Relaxed structures from a DFT study of the gas-phase abstraction Cu(acac)2 + CH3 → Cu(CH3C(O)CHC(CH2)O)(acac) + CH4; acac: acetylacetonate

They can include metastable forms and fragments. Learned potentials proposed many of the starting structures.

A free molecule (10 C, 1 Cu, 13 H and 4 O atoms, triplet), relaxed in ωB97X-D3(BJ):
28
pbc="F F F"
Cu 0.03 -0.143 -0.08
C 1.234 -3.828 -1.62
H 1.987 -4.606 -1.478
H 0.48 -3.934 -2.404
C 1.217 -2.657 -0.786
O 0.299 -1.788 -1.017
C 2.207 -2.548 0.22
H 2.933 -3.356 0.317
C 2.305 -1.455 1.1
C 3.396 -1.428 2.144
H 4.042 -2.315 2.105
H 4.006 -0.523 2
H 2.934 -1.353 3.141
O 1.531 -0.45 1.099
C -1.075 3.611 1.506
H -1.874 4.329 1.28
H -1.15 3.295 2.557
H -0.096 4.098 1.381
C -1.129 2.387 0.622
O -0.22 1.526 0.843
C -2.135 2.276 -0.351
H -2.859 3.086 -0.442
C -2.258 1.172 -1.212
C -3.375 1.137 -2.229
H -3.986 0.238 -2.054
H -2.938 1.043 -3.234
H -4.013 2.03 -2.186
O -1.492 0.159 -1.222

A free molecule (10 C, 1 Cu, 13 H and 4 O atoms, singlet), relaxed in ωB97X-D3(BJ):
28
pbc="F F F"
Cu -0.099 -0.01 0.133
C -2.762 -0.888 3.224
H -3.413 -1.686 3.587
H -2.7 0.056 3.77
C -1.979 -1.06 2.03
O -1.238 -0.074 1.669
C -2.082 -2.294 1.345
H -2.747 -3.055 1.755
C -1.374 -2.594 0.166
C -1.548 -3.942 -0.492
H -1.902 -3.792 -1.524
H -2.254 -4.587 0.047
H -0.568 -4.439 -0.553
O -0.569 -1.805 -0.417
C 1.404 3.889 0.751
H 0.43 4.394 0.835
H 2.106 4.531 0.203
H 1.776 3.726 1.774
C 1.203 2.548 0.085
O 0.398 1.768 0.682
C 1.889 2.253 -1.107
H 2.555 3.01 -1.522
C 1.76 1.032 -1.789
C 2.535 0.802 -3.065
H 3.158 1.663 -3.341
H 1.826 0.584 -3.878
H 3.171 -0.088 -2.94
O 1.025 0.06 -1.426

The reactants' complex (11 C, 1 Cu, 17 H and 4 O atoms, triplet), relaxed in ωB97X-D3(BJ):
33
pbc="F F F"
Cu 0.171 0.212 -0.203
C -3.313 1.234 -2.372
H -4.093 1.996 -2.244
H -2.845 1.35 -3.362
H -3.767 0.232 -2.343
C -2.238 1.317 -1.313
O -1.32 0.446 -1.412
C -2.313 2.316 -0.326
H -3.157 3.005 -0.353
C -1.337 2.497 0.67
C -1.483 3.632 1.657
H -2.397 4.218 1.495
H -0.605 4.291 1.573
H -1.483 3.221 2.678
O -0.302 1.778 0.827
C 3.614 -0.846 2.004
H 4.285 -1.716 1.988
H 3.124 -0.774 2.987
H 4.203 0.074 1.866
C 2.553 -0.911 0.93
O 1.738 0.062 0.922
C 2.538 -1.995 0.034
H 3.296 -2.769 0.15
C 1.653 -2.09 -1.055
C 1.787 -3.24 -2.026
H 2.59 -3.936 -1.748
H 0.829 -3.78 -2.076
H 1.984 -2.835 -3.031
O 0.722 -1.269 -1.32
C -1.076 -1.389 1.312
H -1.204 -0.66 2.115
H -1.887 -1.557 0.601
H -0.263 -2.116 1.376
